Relaxed structures: P63/mmc Mg(0001) on R-3m PdCoO2(0001)

7 cells of Mg(0001) on 9 of PdCoO2(0001), with [1-540] along [1-210]; the film is strained by +1.7% and +1.7% in the plane and −0.7% along its normal. The learned potential PET-MAD placed the film on the substrate, for up to three pairs of terminations. DFT then relaxed up to 6 Å on each side of the interface, with the rest of the substrate held and the rest of the film rigid, and the same atoms of each slab alone.

The interface (Co18Mg35O36Pd18), relaxed in r2SCAN+rVV10:
107
Lattice="8.4511 0 0 -4.2255 7.3188 0 0 0 35.84" pbc="T T F"
Pd 0.01 0.014 7.109
Pd 2.827 0.014 7.109
Pd 5.644 0.014 7.109
Pd -1.399 2.454 7.109
Pd 1.418 2.454 7.109
Pd 4.235 2.454 7.109
Pd -2.807 4.893 7.109
Pd 0.01 4.893 7.109
Pd 2.827 4.893 7.109
O -0.002 0.003 9.174
O 2.815 0.003 9.174
O 5.632 0.003 9.174
O -1.411 2.442 9.174
O 1.406 2.442 9.174
O 4.223 2.442 9.174
O -2.819 4.882 9.174
O -0.002 4.882 9.174
O 2.815 4.882 9.174
Co 1.405 0.815 10.112
Co 4.223 0.815 10.112
Co 7.04 0.815 10.112
Co -0.003 3.255 10.112
Co 2.814 3.255 10.112
Co 5.631 3.255 10.112
Co -1.412 5.695 10.112
Co 1.405 5.695 10.112
Co 4.223 5.695 10.112
O -0.003 1.629 11.067
O 2.814 1.629 11.067
O 5.632 1.629 11.067
O -1.411 4.068 11.067
O 1.406 4.068 11.067
O 4.223 4.068 11.067
O -2.82 6.508 11.067
O -0.003 6.508 11.067
O 2.814 6.508 11.067
Pd -0.005 1.626 13.055
Pd 2.812 1.625 13.062
Pd 5.631 1.63 13.055
Pd -1.41 4.073 13.072
Pd 1.402 4.068 13.061
Pd 4.225 4.068 13.062
Pd -2.82 6.503 13.072
Pd -0.011 6.506 13.072
Pd 2.808 6.508 13.055
O -0.001 1.624 15.059
O 2.81 1.627 15.078
O 5.623 1.637 15.059
O -1.412 4.079 15.104
O 1.398 4.066 15.078
O 4.219 4.068 15.078
O -2.819 6.495 15.103
O -0.025 6.505 15.102
O 2.8 6.501 15.058
Co 2.803 0.015 16.045
Co 5.631 0.014 16.014
Co 8.425 0.002 16.014
Co 1.403 2.436 15.991
Co 4.217 2.447 15.993
Co 7.039 2.427 16.015
Co 0.002 4.876 16.046
Co 2.801 4.879 15.991
Co 5.614 4.87 16.046
O 7.032 0.813 16.993
O 1.374 0.797 17.125
O 4.232 0.839 17.11
O 0.006 3.225 17.111
O 5.651 3.239 17.126
O 1.399 5.722 17.125
O 4.186 5.694 17.11
O 2.81 3.252 17.262
O -1.419 5.69 17.288
Mg -1.335 3.92 18.428
Mg -2.992 6.506 18.428
Mg 0.07 6.645 18.424
Mg 1.313 2.317 18.518
Mg 4.366 2.419 18.52
Mg 2.745 5.015 18.517
Mg 7.03 0.812 18.928
Mg 2.269 0.169 21.068
Mg 2.819 3.25 21.134
Mg 5.78 4.316 21.077
Mg 0.425 5.284 21.061
Mg 5.197 1.126 21.171
Mg -0.213 2.264 21.16
Mg 3.487 6.382 21.163
Mg 7.032 0.795 23.638
Mg 1.599 1.841 23.638
Mg 4.617 2.886 23.638
Mg -0.815 3.932 23.638
Mg 2.203 4.978 23.638
Mg -3.23 6.023 23.638
Mg -0.212 7.069 23.638
Mg 2.203 0.096 26.215
Mg 5.221 1.142 26.215
Mg -0.212 2.187 26.215
Mg 2.806 3.233 26.215
Mg 5.824 4.278 26.215
Mg 0.392 5.324 26.215
Mg 3.41 6.369 26.215
Mg 7.032 0.794 28.81
Mg 1.599 1.84 28.81
Mg 4.617 2.885 28.81
Mg -0.816 3.931 28.81
Mg 2.203 4.977 28.81
Mg -3.23 6.022 28.81
Mg -0.212 7.068 28.81

The strained slab of P63/mmc Mg(0001) alone (Mg35), relaxed in r2SCAN+rVV10:
35
Lattice="8.4511 0 0 -4.2255 7.3188 0 0 0 24" pbc="T T F"
Mg 7.027 0.809 6.806
Mg 1.594 1.854 6.807
Mg 4.612 2.9 6.807
Mg -0.821 3.945 6.807
Mg 2.198 4.991 6.807
Mg -3.235 6.037 6.806
Mg -0.217 7.082 6.807
Mg 2.216 0.111 9.439
Mg 5.234 1.157 9.439
Mg -0.199 2.202 9.439
Mg 2.82 3.248 9.439
Mg 5.838 4.293 9.439
Mg 0.405 5.339 9.439
Mg 3.423 6.384 9.439
Mg 7.036 0.808 11.998
Mg 1.603 1.853 11.998
Mg 4.621 2.899 11.998
Mg -0.812 3.944 11.998
Mg 2.207 4.99 11.998
Mg -3.226 6.035 11.998
Mg -0.208 7.081 11.998
Mg 2.206 0.108 14.575
Mg 5.224 1.154 14.575
Mg -0.208 2.199 14.575
Mg 2.81 3.245 14.575
Mg 5.828 4.29 14.575
Mg 0.395 5.336 14.575
Mg 3.414 6.382 14.575
Mg 7.036 0.807 17.169
Mg 1.603 1.852 17.169
Mg 4.621 2.898 17.169
Mg -0.812 3.943 17.169
Mg 2.206 4.989 17.169
Mg -3.226 6.034 17.169
Mg -0.208 7.08 17.169

The interface (Co18Mg35O36Pd18), relaxed in r2SCAN+rVV10:
107
Lattice="8.4511 0 0 -4.2255 7.3188 0 0 0 35.84" pbc="T T F"
O 1.41 0.821 6.804
O 4.226 0.821 6.804
O 7.044 0.821 6.804
O 0.001 3.26 6.804
O 2.818 3.26 6.804
O 5.635 3.26 6.804
O -1.408 5.7 6.804
O 1.409 5.7 6.804
O 4.226 5.7 6.804
Co 0 1.634 7.67
Co 2.817 1.634 7.67
Co 5.634 1.634 7.67
Co -1.409 4.073 7.67
Co 1.408 4.073 7.67
Co 4.226 4.073 7.67
Co -2.817 6.513 7.67
Co 0 6.513 7.67
Co 2.817 6.513 7.67
O 0.001 0.007 8.657
O 2.818 0.007 8.657
O 5.636 0.007 8.657
O -1.407 2.447 8.657
O 1.41 2.447 8.657
O 4.227 2.447 8.657
O -2.816 4.886 8.657
O 0.001 4.886 8.657
O 2.818 4.886 8.657
Pd 0.003 0.003 10.62
Pd 2.82 0.003 10.62
Pd 5.637 0.003 10.62
Pd -1.406 2.442 10.62
Pd 1.411 2.442 10.62
Pd 4.228 2.442 10.62
Pd -2.814 4.882 10.62
Pd 0.003 4.882 10.62
Pd 2.82 4.882 10.62
O 0.006 0.001 12.609
O 2.821 0.004 12.611
O -1.404 2.443 12.607
O 1.415 2.442 12.612
O 4.227 2.443 12.61
O -2.814 4.885 12.61
O 0.004 4.882 12.611
O 2.82 4.881 12.612
O 1.41 7.318 12.609
Co 1.415 0.815 13.574
Co 4.229 0.814 13.571
Co 7.049 0.812 13.564
Co 0.005 3.257 13.57
Co 2.821 3.256 13.577
Co 5.635 3.258 13.566
Co -1.405 5.698 13.572
Co 1.412 5.694 13.575
Co 4.229 5.695 13.574
O 0.001 1.624 14.517
O 2.821 1.628 14.534
O 5.64 1.629 14.507
O -1.404 4.072 14.514
O 1.413 4.067 14.533
O 4.23 4.073 14.531
O -2.811 6.508 14.533
O 0.003 6.514 14.533
O 2.817 6.508 14.527
Pd 5.503 1.941 16.608
Pd -1.114 4.065 16.638
Pd -0.154 1.399 16.652
Pd 2.711 1.627 16.716
Pd 1.516 3.972 16.717
Pd 4.249 4.282 16.715
Pd -2.717 6.453 16.713
Pd 2.62 6.509 16.701
Pd 0 6.66 16.71
Mg 6.011 0.891 18.704
Mg 0.449 2.494 18.709
Mg 3.361 3.101 18.707
Mg -2.35 4.251 18.699
Mg 0.955 5.384 18.702
Mg 4.116 6.427 18.694
Mg 2.805 0.071 18.771
Mg 7.657 0.795 21.397
Mg 2.179 1.842 21.41
Mg 5.201 2.841 21.385
Mg -0.251 3.956 21.392
Mg 2.798 4.969 21.365
Mg -2.646 6.011 21.419
Mg 0.389 7.062 21.415
Mg 2.811 0.117 23.983
Mg 5.83 1.162 23.983
Mg 0.397 2.208 23.983
Mg 3.415 3.254 23.983
Mg -2.018 4.299 23.983
Mg 1 5.345 23.983
Mg 4.019 6.39 23.983
Mg 7.642 0.813 26.56
Mg 2.21 1.858 26.56
Mg 5.228 2.904 26.56
Mg -0.205 3.949 26.56
Mg 2.813 4.995 26.56
Mg -2.62 6.04 26.56
Mg 0.399 7.086 26.56
Mg 2.812 0.116 29.154
Mg 5.83 1.162 29.154
Mg 0.398 2.208 29.154
Mg 3.416 3.253 29.154
Mg -2.017 4.299 29.154
Mg 1.001 5.344 29.154
Mg 4.019 6.39 29.154
